Relaxed structures from a DFT study of W on Sc's site in ScAl7N8 (Cm)

They can include metastable forms and reference structures, such as a clean host or a free molecule. Learned potentials proposed many of the starting structures, and made any amorphous part.

A periodic cell (Al28N32Sc3W, charge -3), relaxed in r2SCAN:
64
Lattice="-5.0116 6.3218 5.4805 5.0116 6.3218 -5.4805 -5.0257 6.3218 -5.484" pbc="T T T"
Al 0.028 11.142 -8.326
N -0.625 9.534 -7.47
Al -2.501 9.519 -7.357
Al -2.448 12.655 -7.301
N -0.532 12.653 -7.262
W -4.297 6.344 -5.5
Al -0.25 6.331 -5.478
N 1.747 6.332 -5.476
Al -4.96 9.302 -5.478
Sc -0.065 9.531 -5.493
N 2.002 9.459 -5.493
N -2.977 9.572 -5.482
N -2.963 12.658 -5.473
N -2.991 15.749 -5.478
Al -4.972 15.98 -5.475
Al 2.48 7.849 -4.573
N -5.59 10.905 -4.562
N -5.592 14.39 -4.562
N -5.728 7.899 -4.53
N -0.609 7.893 -4.451
Al -2.515 7.97 -4.498
Al -2.45 11.123 -4.512
Al -2.45 14.193 -4.512
N -5.71 17.409 -4.541
N -0.569 11.195 -4.43
Al -4.984 7.843 -2.845
Al -5.004 11.017 -2.789
Al -5.002 14.287 -2.789
N -3.065 4.698 -2.657
Al 0.018 4.745 -2.713
N 1.912 4.787 -2.718
Al 0.014 7.917 -2.714
N 1.906 7.88 -2.714
N -3.064 7.969 -2.651
N -3.107 11.061 -2.732
N -3.106 14.248 -2.731
Al 0.034 11.157 -2.604
N -5.639 9.451 -1.982
Al -7.48 12.655 -1.975
N -5.554 12.653 -1.976
N -0.632 6.331 -1.932
Al -7.515 9.469 -1.874
Al -2.445 3.133 -1.8
N -0.533 3.157 -1.813
Al -2.515 6.333 -1.848
Al -2.443 9.533 -1.802
N -0.532 9.507 -1.815
N -0.74 12.65 -1.828
Al -2.573 12.654 -1.773
N -7.419 12.647 -0.069
N -3.002 6.331 0.019
Sc -0.016 6.326 0.009
Sc -5.063 9.454 -0.01
N -2.998 9.529 -0.01
Al -4.964 6.333 0.065
Al -2.448 4.676 0.896
Al -2.448 7.982 0.895
Al -2.519 11.141 0.905
Al -7.516 11.018 0.985
N -5.615 11.089 1.03
N -5.58 7.795 1.053
N -3.054 4.715 2.678
N -3.05 7.951 2.675
Al -4.973 7.826 2.889

A periodic cell (Al56N64Sc7W, charge +3), relaxed in r2SCAN:
128
Lattice="-10.0372 -6.3218 -0.0035 10.0372 -6.3218 0.0035 0.0141 -6.3218 10.9645" pbc="T T T"
W -0.005 -12.643 0.008
N -2.931 -9.495 0.007
N 1.975 -9.49 0.015
N -8.162 -6.322 -0.002
Al -4.962 -6.322 0.026
N -3.022 -6.322 0.02
Sc -0.007 -6.322 0.01
N 2.068 -6.322 0
Al 4.999 -6.322 0.025
N 6.987 -6.322 0.021
N 1.976 -3.154 0.015
N -2.931 -3.148 0.006
Al -2.571 -11.06 0.947
N -0.547 -11.098 0.913
Al 7.466 -7.906 0.95
N -0.547 -1.546 0.912
Al 2.557 -11.008 0.992
Al -7.48 -7.958 0.988
N -0.576 -8.027 0.987
Al -2.46 -7.918 0.953
Al 2.556 -7.879 0.955
N -5.637 -7.788 0.976
N 4.442 -7.822 0.986
N -5.637 -4.855 0.975
Al 2.556 -4.764 0.955
N 4.443 -4.821 0.986
Al -2.461 -4.726 0.953
N -0.576 -4.617 0.987
Al -4.993 -7.879 2.749
N -3.086 -7.889 2.748
Al -4.993 -4.764 2.748
N -3.086 -4.755 2.747
Al 0.046 -14.228 2.817
Al -5 -11.08 2.755
N -3.074 -11.082 2.751
Al 0.046 -11.06 2.817
N 1.924 -11.052 2.757
N -8.113 -7.914 2.753
Al 0.04 -7.921 2.75
N 1.942 -7.918 2.757
Al 5.037 -7.885 2.758
N 6.963 -7.884 2.754
Al 0.04 -4.723 2.75
N 1.942 -4.725 2.757
N -0.636 -9.499 3.511
N -5.651 -6.322 3.539
N 4.392 -6.322 3.546
N -0.637 -3.145 3.511
Al -2.525 -9.478 3.638
Al 7.512 -9.488 3.641
Al 2.509 -6.322 3.646
Al -2.453 -12.644 3.672
N -0.531 -12.644 3.661
Al 2.518 -12.644 3.656
Al -7.455 -9.494 3.67
N -5.541 -9.479 3.659
Al 2.582 -9.471 3.673
N 4.496 -9.486 3.663
Al -2.444 -6.322 3.655
N -0.521 -6.322 3.662
N -2.951 -12.644 5.484
Al 0.041 -12.644 5.528
N 1.986 -12.644 5.497
Sc 5.013 -12.644 5.482
N -7.994 -9.482 5.479
Al -4.977 -9.481 5.511
N -3.017 -9.481 5.497
Sc -0.03 -9.47 5.475
N 2.043 -9.483 5.483
Al 5.06 -9.484 5.514
N 7.02 -9.485 5.5
Sc 10.007 -9.495 5.478
N -2.95 -6.322 5.478
Al 0.043 -6.322 5.514
N 1.989 -6.322 5.502
Sc 5.012 -6.322 5.486
Al -2.465 -14.208 6.428
Al 2.554 -14.241 6.425
Al -2.465 -11.079 6.428
Al 7.564 -11.083 6.427
Al -7.479 -11.043 6.408
Al 2.554 -11.046 6.425
Al -2.473 -7.882 6.424
Al 2.559 -7.922 6.411
N -0.576 -14.139 6.468
N -0.576 -11.148 6.468
N -5.601 -10.967 6.473
N 4.439 -10.967 6.472
N -5.598 -7.998 6.468
N 4.436 -7.998 6.477
N -0.585 -7.789 6.506
N -0.585 -4.854 6.506
Al 0.065 -17.336 8.213
N -3.073 -14.235 8.244
Al 0.047 -14.192 8.221
N 1.949 -14.212 8.242
N -8.093 -11.077 8.243
N -3.073 -11.052 8.244
Al 0.047 -11.096 8.221
N 1.949 -11.076 8.242
Al -4.978 -11.041 8.226
Al 5.049 -11.042 8.225
Al 0.065 -7.951 8.213
Al -4.988 -7.924 8.222
N -3.059 -7.913 8.247
N 1.944 -7.889 8.247
Al 5.059 -7.924 8.229
N 6.978 -11.053 8.25
N -0.608 -12.644 9.041
N -5.63 -9.483 9.033
N 4.408 -9.483 9.037
Al -2.435 -15.796 9.135
N -0.514 -15.803 9.145
Al 2.534 -15.793 9.117
Al -7.432 -12.644 9.051
Al -2.493 -12.644 9.123
Al 2.59 -12.644 9.135
N 4.515 -12.644 9.142
Al 7.425 -12.644 9.137
Al -2.435 -9.491 9.135
N -0.514 -9.484 9.144
Al 2.535 -9.495 9.117
N -5.555 -12.644 9.163
N -0.571 -6.322 9.189
Al 0.073 -15.755 10.943
Al 0.073 -9.533 10.942
Sc -5.005 -15.79 10.959
Sc -5.005 -9.497 10.959

A periodic cell (Al56N64Sc7W, charge +1, atomic moments summing to 1.8 μB), relaxed in r2SCAN:
128
Lattice="-10.0372 -6.3218 -0.0035 10.0372 -6.3218 0.0035 0.0141 -6.3218 10.9645" pbc="T T T"
Sc -5.029 -9.471 -0.002
N -2.948 -9.482 0.001
Al 0.061 -9.457 0.01
N 1.994 -9.481 0.015
N -8.102 -6.321 0.005
Al -4.973 -6.322 0.029
N -3.027 -6.322 0.017
Sc 0.003 -6.322 0.001
N 2.078 -6.322 0.002
Al 5.058 -6.322 0.028
N 7.055 -6.322 0.019
Sc -5.029 -3.172 -0.002
N -2.948 -3.162 0.001
Al 0.062 -3.187 0.01
N 1.994 -3.162 0.015
Al -7.508 -7.889 0.947
Al -2.459 -7.914 0.947
Al 2.568 -7.884 0.949
Al 2.568 -4.759 0.949
Al -2.459 -4.729 0.946
Al 2.529 -11.075 0.951
Al -2.491 -11.033 0.953
N -0.562 -10.986 0.975
N -0.576 -8.006 0.986
Al 7.546 -7.932 0.956
N -5.629 -7.793 0.981
N 4.456 -7.809 0.986
N -5.629 -4.85 0.98
N 4.457 -4.834 0.985
N -0.576 -4.637 0.986
N -0.562 -1.657 0.974
Al -4.981 -11.081 2.748
Al -4.993 -7.88 2.743
N -3.082 -7.887 2.75
Al 0.042 -7.92 2.746
Al -4.993 -4.763 2.743
N -3.082 -4.756 2.749
Al 0.042 -4.723 2.746
N -3.068 -11.078 2.755
Al 0.053 -11.046 2.777
N 1.943 -11.048 2.761
Al -9.984 -7.919 2.773
N -8.094 -7.918 2.757
N 1.95 -7.916 2.756
Al 5.056 -7.884 2.752
N 6.97 -7.888 2.759
N 1.95 -4.728 2.756
N -0.624 -9.487 3.532
N -5.642 -6.322 3.546
N 4.403 -6.322 3.546
N -0.624 -3.156 3.532
Al 2.519 -12.644 3.646
Al -2.51 -9.477 3.639
Al 7.527 -9.488 3.643
Al 2.52 -6.322 3.644
Al -2.433 -12.644 3.661
N -0.514 -12.644 3.658
Al -7.445 -9.487 3.658
N -5.529 -9.483 3.659
Al 2.593 -9.478 3.661
N 4.508 -9.482 3.663
Al -2.433 -6.322 3.652
N -0.512 -6.322 3.66
N -2.937 -12.644 5.481
Al 0.048 -12.644 5.517
N 1.999 -12.644 5.499
N -7.965 -9.484 5.478
Al -4.971 -9.483 5.51
N -3.015 -9.482 5.496
Sc 0 -9.48 5.478
N 2.072 -9.481 5.481
Al 5.067 -9.483 5.513
N 7.022 -9.484 5.5
Sc -5.013 -6.322 5.479
N -2.941 -6.322 5.477
Al 0.047 -6.322 5.51
N 1.998 -6.322 5.5
Sc 5.026 -6.322 5.483
Sc 0 -3.164 5.478
Al -2.456 -14.209 6.429
Al 2.566 -14.24 6.427
Al -2.455 -11.078 6.429
Al 7.58 -11.079 6.425
Al -7.469 -11.049 6.421
Al 2.566 -11.047 6.426
Al -2.457 -7.886 6.422
Al 2.569 -7.917 6.424
N -0.569 -14.133 6.472
N -0.569 -11.154 6.471
N -5.588 -10.97 6.471
N 4.45 -10.968 6.473
N -5.587 -7.997 6.469
N 4.45 -7.995 6.474
N -0.573 -7.803 6.482
N -0.572 -4.841 6.482
Al -4.98 -14.239 8.232
N -3.069 -14.235 8.242
Al 0.051 -14.2 8.229
N 1.958 -14.21 8.24
Al -9.974 -11.054 8.215
N -8.084 -11.077 8.238
N -3.069 -11.052 8.242
Al 0.051 -11.087 8.229
N 1.958 -11.077 8.24
Al -4.98 -11.048 8.232
Al 5.063 -11.042 8.23
N 6.977 -11.048 8.24
Al -4.974 -7.924 8.226
N -3.061 -7.918 8.237
Al 0.063 -7.912 8.218
N 1.954 -7.889 8.241
N -0.608 -12.644 9.032
N -5.627 -9.482 9.028
N 4.41 -9.483 9.031
Al -2.428 -15.8 9.139
N -0.506 -15.806 9.146
Al 2.531 -15.801 9.121
Al -7.467 -12.644 9.139
Al -2.492 -12.644 9.125
Al 2.6 -12.644 9.141
N 4.526 -12.644 9.149
Al 7.505 -12.644 9.109
Al -2.428 -9.487 9.139
N -0.506 -9.481 9.146
Al 2.532 -9.486 9.12
N -0.601 -6.322 9.052
N -5.55 -12.643 9.16
W 9.921 -12.643 10.965

A periodic cell (Al56N64Sc7W, charge -1), relaxed in r2SCAN:
128
Lattice="-10.0372 -6.3218 -0.0035 10.0372 -6.3218 0.0035 0.0141 -6.3218 10.9645" pbc="T T T"
N -2.968 -9.491 0.005
Al 0.069 -9.461 0.021
N 2 -9.463 0.008
Sc 4.993 -9.486 0.012
N -8.189 -6.321 0.023
Al -5.008 -6.321 0.034
N -3.049 -6.322 0.019
N 2.061 -6.322 0
Al 5.048 -6.322 0.023
W 9.546 -6.322 0.013
N -2.967 -3.154 0.004
Al 0.069 -3.183 0.02
N 2.001 -3.18 0.007
Sc 4.991 -3.157 0.012
Al -2.412 -11.08 0.934
Al 2.461 -11.104 0.937
Al -7.576 -7.86 0.933
Al -2.471 -7.929 0.941
Al 2.553 -7.884 0.949
Al 7.625 -7.887 0.938
Al 2.553 -4.759 0.949
Al -2.471 -4.716 0.941
N -0.529 -10.879 1.033
N -0.586 -7.987 0.988
N -5.66 -7.797 0.983
N 4.427 -7.804 0.994
N -5.66 -4.845 0.983
N 4.428 -4.84 0.994
N -0.586 -4.657 0.988
N -0.53 -1.765 1.032
N -3.077 -11.08 2.749
Al -5.01 -7.885 2.735
N -3.093 -7.889 2.75
Al 0.027 -7.922 2.748
Al 5.059 -7.877 2.745
Al -5.01 -4.759 2.735
N -3.094 -4.755 2.749
Al 5.059 -4.767 2.744
Al 0.026 -4.722 2.748
Al 0.062 -11.037 2.769
N 1.956 -11.046 2.788
Al -9.975 -7.929 2.765
N -8.082 -7.919 2.783
N 1.935 -7.915 2.761
N 6.96 -7.887 2.753
N 1.935 -4.729 2.761
N 4.388 -6.322 3.549
Al -2.425 -12.644 3.631
Al -2.512 -9.488 3.63
N -0.626 -9.477 3.558
Al 7.524 -9.479 3.633
N -5.637 -6.322 3.552
Al -2.445 -6.322 3.65
Al 2.506 -6.322 3.645
N -0.627 -3.167 3.557
N -0.507 -12.644 3.665
Al 2.517 -12.644 3.654
Al -7.448 -9.488 3.658
N -5.534 -9.49 3.661
Al 2.589 -9.478 3.662
N 4.503 -9.476 3.665
N -0.525 -6.322 3.664
N -2.941 -12.644 5.472
Al 0.035 -12.644 5.515
N 1.99 -12.644 5.509
Sc 5.021 -12.643 5.487
N -7.963 -9.488 5.483
Al -4.977 -9.484 5.51
N -3.026 -9.485 5.494
Sc 0 -9.482 5.487
N 2.075 -9.477 5.487
Al 5.06 -9.48 5.514
N 7.011 -9.481 5.498
Sc 10.038 -9.483 5.49
N -2.945 -6.322 5.479
Al 0.033 -6.321 5.515
N 1.989 -6.321 5.504
Sc 5.025 -6.322 5.479
Al -2.468 -14.208 6.431
Al 2.557 -14.241 6.43
Al -7.476 -11.052 6.434
Al -2.468 -11.08 6.43
Al 7.578 -11.076 6.432
Al 2.557 -11.046 6.43
Al -2.459 -7.889 6.428
Al 2.561 -7.913 6.437
N -0.583 -14.13 6.473
N -0.583 -11.157 6.473
N -5.593 -10.973 6.472
N 4.439 -10.967 6.472
N -5.598 -7.998 6.468
N 4.445 -7.992 6.475
N -0.576 -7.811 6.476
N -0.576 -4.832 6.476
Al -5 -14.234 8.243
N -3.085 -14.236 8.243
Al 0.031 -14.204 8.232
N 1.94 -14.208 8.237
Al -9.982 -11.071 8.233
N -8.088 -11.069 8.238
Al -5 -11.052 8.243
N -3.085 -11.051 8.243
Al 0.032 -11.084 8.232
N 1.94 -11.079 8.237
Al 5.055 -11.041 8.234
N 6.955 -11.043 8.231
Al -4.982 -7.924 8.231
N -3.082 -7.922 8.227
Al 0.056 -7.894 8.236
N 1.95 -7.896 8.241
N -0.631 -12.644 9.028
N -5.639 -9.481 9.029
N 4.398 -9.484 9.032
N -0.631 -6.322 8.959
N -0.517 -15.799 9.146
Al 2.519 -15.799 9.123
Al -2.515 -12.644 9.127
Al 2.582 -12.644 9.141
N 4.492 -12.644 9.135
Al 7.531 -12.644 9.117
N -0.517 -9.488 9.146
Al 2.52 -9.487 9.123
Al -2.439 -15.815 9.154
Al -7.54 -12.643 9.197
N -5.585 -12.643 9.166
Al -2.439 -9.472 9.153
N 6.969 -12.645 10.945
Sc 0.004 -12.644 10.961

A periodic cell (Al56N64Sc7W, charge -3), relaxed in r2SCAN:
128
Lattice="-10.0372 -6.3218 -0.0035 10.0372 -6.3218 0.0035 0.0141 -6.3218 10.9645" pbc="T T T"
Sc 5 -9.474 0.001
Al -5.034 -6.322 0.003
N -3.023 -6.322 0.016
N 2.019 -3.156 0
Sc 5.001 -3.169 0.002
N -7.917 -6.322 0.097
Al 4.958 -6.322 0.064
N 6.851 -6.322 0.06
Al -2.44 -11.098 0.936
Al 2.54 -11.092 0.94
N -0.553 -8.061 0.946
Al -7.497 -7.874 0.937
Al -2.436 -7.945 0.923
Al 2.507 -7.906 0.93
Al 7.598 -7.868 0.94
Al -2.436 -4.699 0.923
Al 2.507 -4.738 0.93
N -0.553 -4.584 0.948
N -0.591 -11.082 1.023
N -5.581 -7.818 0.995
N 4.384 -7.819 1.004
N -5.582 -4.825 0.995
N 4.384 -4.825 1.003
N -0.591 -1.562 1.022
Al 0.035 -11.079 2.726
Al -10.002 -7.887 2.722
Al -4.964 -7.882 2.736
Al 0.026 -7.949 2.716
N 1.934 -7.923 2.749
Al 5.044 -7.887 2.742
Al -4.965 -4.762 2.736
Al 5.044 -4.757 2.741
Al 0.026 -4.696 2.717
N 1.935 -4.721 2.749
N -3.092 -11.079 2.763
N 1.952 -11.046 2.765
N -8.086 -7.92 2.761
N -3.054 -7.889 2.754
N 6.945 -7.887 2.767
N -3.054 -4.755 2.754
N -5.621 -6.322 3.549
N 4.382 -6.322 3.529
Al 2.52 -12.644 3.626
Al -7.455 -9.474 3.636
Al -2.489 -9.49 3.636
N -0.614 -9.497 3.552
Al 2.583 -9.492 3.64
Al 7.548 -9.476 3.64
Al 2.497 -6.323 3.618
N -0.614 -3.147 3.552
Al -2.425 -12.644 3.65
N -0.517 -12.644 3.688
N -5.528 -9.476 3.653
N 4.509 -9.49 3.657
Al -2.406 -6.322 3.658
N -0.497 -6.322 3.658
N -7.965 -9.473 5.442
N 2.072 -9.492 5.445
N -2.94 -12.643 5.474
Al 0.032 -12.643 5.502
N 1.986 -12.644 5.485
Al -4.951 -9.471 5.494
N -2.999 -9.462 5.5
Sc -0.002 -9.464 5.498
Al 5.086 -9.494 5.498
N 7.038 -9.503 5.503
Sc -4.99 -6.321 5.48
N -2.914 -6.321 5.492
N 2.023 -6.322 5.47
Sc 5.031 -6.322 5.455
Sc -0.002 -3.178 5.498
Al 0.065 -6.321 5.553
Al -2.468 -14.21 6.432
Al 2.542 -14.24 6.407
Al -2.468 -11.076 6.432
Al -7.439 -11.03 6.373
N -5.553 -10.96 6.425
Al 2.541 -11.047 6.407
N 4.42 -10.972 6.445
N -5.617 -7.993 6.44
N 4.484 -8.004 6.428
Al 2.598 -7.936 6.377
N -0.581 -14.125 6.457
N -0.58 -11.161 6.457
Al 7.627 -11.093 6.478
Al -2.41 -7.871 6.474
N -0.527 -7.804 6.533
N -0.527 -4.838 6.532
N -7.973 -10.987 8.125
N 2.066 -7.98 8.129
N -3.113 -14.228 8.227
Al 0.023 -14.191 8.22
N 1.945 -14.197 8.223
Al -5.04 -11.071 8.227
N -3.112 -11.059 8.228
Al 0.023 -11.095 8.22
N 1.945 -11.091 8.223
Al 5.007 -11.021 8.208
N 6.874 -11.02 8.224
Al -5.03 -7.944 8.204
N -3.163 -7.945 8.221
Al 4.997 -7.893 8.231
Al -9.877 -11.07 8.375
Al 0.16 -7.895 8.379
N -1.02 -6.321 8.881
N -0.637 -12.643 9.014
N -5.632 -9.479 9.025
N 4.405 -9.485 9.03
Al -2.45 -15.799 9.124
Al 2.534 -15.803 9.107
N -0.566 -15.726 9.083
N -5.587 -12.643 9.141
Al -2.527 -12.644 9.114
Al 2.566 -12.644 9.13
N 4.491 -12.644 9.136
N -0.566 -9.561 9.084
Al -2.45 -9.488 9.125
Al 2.534 -9.485 9.107
Al -7.743 -12.644 9.174
Al 7.248 -12.643 9.158
W -0.028 -6.32 10.405
Al 0.075 -16.041 10.891
Al 0.075 -9.248 10.893
N -2.947 -15.833 10.962
N 2.034 -15.81 10.964
Sc -0.031 -12.644 10.959
N 2.06 -12.644 10.953
N -2.948 -9.455 10.962

A periodic cell (Al56N64Sc7W, charge -2, atomic moments summing to 3.5 μB), relaxed in r2SCAN:
128
Lattice="-10.0372 -6.3218 -0.0035 10.0372 -6.3218 0.0035 0.0141 -6.3218 10.9645" pbc="T T T"
Al 0.042 -9.591 0.002
N 2.013 -9.464 0.014
W -9.683 -6.322 0.001
Al -5.09 -6.322 0.02
N -3.044 -6.322 0.013
Sc -0.041 -6.322 -0.001
Al 4.996 -6.321 0.032
N 6.895 -6.322 0.013
N 2.012 -3.181 0.014
Al 0.042 -3.054 0.002
Al -2.505 -11.081 0.922
Al 2.559 -11.071 0.946
Al -7.479 -7.894 0.943
Al -2.476 -7.931 0.927
Al 2.529 -7.885 0.946
Al 7.532 -7.885 0.926
Al 2.528 -4.758 0.946
Al -2.475 -4.713 0.927
N -0.677 -11.003 0.978
N -0.581 -8.032 0.965
N -5.562 -7.846 1.012
N 4.405 -7.802 1.003
N -5.562 -4.798 1.012
N 4.405 -4.84 1.002
N -0.581 -4.612 0.966
N -0.677 -1.641 0.978
Al 0.052 -11.111 2.675
Al -9.986 -7.855 2.672
Al 0.021 -7.944 2.729
Al 0.021 -4.699 2.73
N -3.102 -11.084 2.758
N 1.972 -11.037 2.772
N -8.066 -7.929 2.769
Al -4.963 -7.892 2.753
N -3.056 -7.892 2.761
N 1.932 -7.918 2.759
Al 5.038 -7.88 2.751
N 6.935 -7.881 2.762
Al -4.963 -4.751 2.753
N -3.056 -4.751 2.761
Al 5.038 -4.762 2.751
N 1.932 -4.726 2.759
N -0.606 -9.517 3.53
N -5.619 -6.322 3.548
N 4.374 -6.322 3.549
N -0.606 -3.126 3.53
Al -2.433 -12.643 3.648
Al 2.527 -12.644 3.63
Al -2.486 -9.499 3.625
Al 7.552 -9.466 3.629
Al 2.491 -6.322 3.638
N -0.527 -12.643 3.678
Al -7.453 -9.484 3.657
N -5.533 -9.486 3.667
Al 2.584 -9.482 3.66
N 4.504 -9.479 3.671
Al -2.419 -6.322 3.658
N -0.507 -6.322 3.661
N -2.944 -12.644 5.479
Al 0.042 -12.644 5.499
N 1.998 -12.644 5.493
N -7.967 -9.482 5.474
Al -4.963 -9.478 5.501
N -3.007 -9.477 5.493
Sc -0.005 -9.475 5.477
N 2.07 -9.483 5.477
Al 5.074 -9.487 5.505
N 7.03 -9.489 5.497
Sc -5.005 -6.322 5.482
N -2.931 -6.322 5.486
Al 0.042 -6.322 5.535
N 1.999 -6.322 5.493
Sc 5.023 -6.322 5.473
Sc -0.005 -3.168 5.477
Al -2.45 -14.21 6.422
Al 2.553 -14.24 6.422
Al -2.45 -11.077 6.423
Al -7.472 -11.043 6.41
N -5.584 -10.963 6.448
Al 2.553 -11.047 6.422
Al -2.435 -7.883 6.447
Al 2.564 -7.922 6.413
N -0.57 -14.128 6.464
N -0.57 -11.159 6.464
Al 7.602 -11.083 6.45
N 4.438 -10.969 6.463
N -5.6 -7.996 6.459
N 4.453 -8.002 6.451
N -0.556 -7.808 6.508
N -0.556 -4.835 6.508
N -3.066 -14.246 8.225
Al 0.026 -14.211 8.231
N 1.938 -14.213 8.232
N -8.064 -11.072 8.2
Al 0.026 -11.076 8.231
N 1.938 -11.075 8.232
Al -4.97 -11.041 8.21
N -3.066 -11.042 8.225
Al 5.042 -11.044 8.227
N 6.938 -11.049 8.239
Al -4.995 -7.921 8.224
N -3.099 -7.917 8.235
N 1.973 -7.895 8.203
Al 5.067 -7.925 8.213
Al -9.981 -11.117 8.327
Al 0.056 -7.849 8.331
N -0.631 -12.644 9.018
N -5.643 -9.487 9.007
N 4.394 -9.479 9.01
Al -2.436 -15.812 9.138
N -0.53 -15.79 9.13
Al 2.513 -15.816 9.119
Al -7.432 -12.644 9.097
N -5.487 -12.644 9.083
Al -2.524 -12.644 9.124
Al 2.56 -12.644 9.135
N 4.471 -12.644 9.136
Al -2.436 -9.475 9.138
N -0.53 -9.497 9.13
Al 2.513 -9.473 9.119
N -0.706 -6.322 9.065
Al 7.501 -12.644 9.159
N -2.975 -15.813 10.949
N -7.575 -12.644 10.93
Sc 4.999 -15.79 10.957
N 2.056 -12.644 10.961
N -2.976 -9.475 10.95
Sc 5 -9.497 10.957

A periodic cell (Al56N64Sc7W, atomic moments summing to 2.4 μB), relaxed in r2SCAN:
128
Lattice="-10.0372 -6.3218 -0.0035 10.0372 -6.3218 0.0035 0.0141 -6.3218 10.9645" pbc="T T T"
N -2.937 -9.495 0.004
Al 0.038 -9.51 0.025
N 1.992 -9.483 0.019
N -7.949 -6.299 0.016
Al -4.967 -6.321 0.031
N -3.015 -6.318 0.021
Sc -0.013 -6.309 0.004
N 2.064 -6.323 0.002
Al 5.032 -6.323 0.034
N 6.978 -6.327 0.018
N -2.959 -3.15 0.003
N 2.019 -3.173 0.021
Sc 5.023 -3.169 0.004
Al -2.433 -11.075 0.933
N -0.54 -11.044 0.948
Al -7.471 -7.906 0.939
Al -2.451 -7.924 0.947
Al 2.545 -7.886 0.948
Al -2.447 -4.712 0.945
Al 2.554 -11.054 0.966
N -0.569 -8.01 0.985
Al 7.519 -7.904 0.965
N -5.591 -7.807 0.986
N 4.431 -7.813 0.995
N -5.6 -4.839 0.989
Al 2.554 -4.761 0.952
N 4.436 -4.838 0.996
N -0.563 -4.604 0.972
N -0.633 -1.644 1.046
Al -4.977 -11.086 2.745
N -3.065 -11.082 2.748
Al 0.038 -11.061 2.731
N -8.098 -7.917 2.748
Al -4.977 -7.886 2.747
Al 0.037 -7.926 2.748
Al -4.982 -4.762 2.748
Al 0.034 -4.712 2.738
Al 0.032 -14.228 2.788
N 1.946 -11.049 2.764
N -3.07 -7.891 2.756
N 1.944 -7.918 2.761
Al 5.036 -7.885 2.759
N 6.941 -7.887 2.776
N -3.073 -4.757 2.756
N 1.941 -4.725 2.762
N -0.615 -9.495 3.536
N -5.636 -6.326 3.545
N -0.629 -3.155 3.547
Al 2.518 -12.644 3.642
Al -2.498 -9.488 3.637
Al 7.524 -9.483 3.647
Al 2.507 -6.32 3.644
N 4.391 -6.319 3.551
Al -2.435 -12.643 3.662
N -0.518 -12.64 3.677
Al -7.449 -9.486 3.656
N -5.53 -9.484 3.662
Al 2.58 -9.484 3.666
N 4.498 -9.488 3.668
Al -2.427 -6.324 3.656
N -0.51 -6.32 3.663
N -2.946 -12.643 5.484
Al 0.043 -12.642 5.515
N 1.997 -12.647 5.498
N -7.967 -9.485 5.479
Al -4.97 -9.483 5.511
N -3.013 -9.48 5.5
Sc -0.007 -9.472 5.489
N 2.067 -9.484 5.483
Al 5.06 -9.485 5.514
N 7.013 -9.485 5.503
Sc 10.035 -9.485 5.486
Sc -5.012 -6.324 5.48
N -2.939 -6.325 5.481
Al 0.042 -6.328 5.527
N 1.995 -6.321 5.5
Sc 5.02 -6.32 5.483
Al -2.46 -14.209 6.429
Al 2.561 -14.241 6.427
Al -7.477 -11.051 6.426
Al -2.455 -11.079 6.43
Al 7.575 -11.079 6.431
Al 2.557 -11.048 6.427
Al -2.442 -7.884 6.44
Al 2.564 -7.92 6.423
N -0.574 -14.132 6.473
N -0.572 -11.158 6.468
N -5.595 -10.968 6.472
N 4.44 -10.972 6.47
N -5.593 -7.998 6.468
N 4.45 -7.997 6.47
N -0.559 -7.804 6.515
N -0.578 -4.835 6.478
Al 0.037 -17.368 8.229
Al -4.978 -14.243 8.23
N -3.07 -14.238 8.241
Al 0.042 -14.201 8.233
N 1.951 -14.214 8.238
N -8.095 -11.085 8.243
N -3.077 -11.054 8.238
Al 0.038 -11.088 8.227
N 1.951 -11.078 8.24
Al -4.98 -11.047 8.23
Al 5.051 -11.042 8.229
N 6.955 -11.042 8.237
Al -4.983 -7.923 8.228
N -3.076 -7.913 8.243
N 1.977 -7.894 8.227
Al 0.066 -7.887 8.314
N -0.614 -12.647 9.03
N -5.638 -9.485 9.025
N 4.411 -9.484 9.033
N -0.661 -6.269 9.031
Al -2.428 -15.803 9.142
N -0.511 -15.792 9.143
Al 2.518 -15.807 9.127
Al -7.442 -12.66 9.129
Al -2.496 -12.644 9.124
Al 2.585 -12.645 9.142
N 4.504 -12.644 9.145
Al 7.486 -12.631 9.132
Al -2.434 -9.488 9.138
N -0.536 -9.519 9.124
Al 2.53 -9.484 9.126
N -5.529 -12.643 9.151
Al 0.074 -9.407 10.95
W 0.101 -6.517 10.855
Sc 5.02 -15.806 10.964
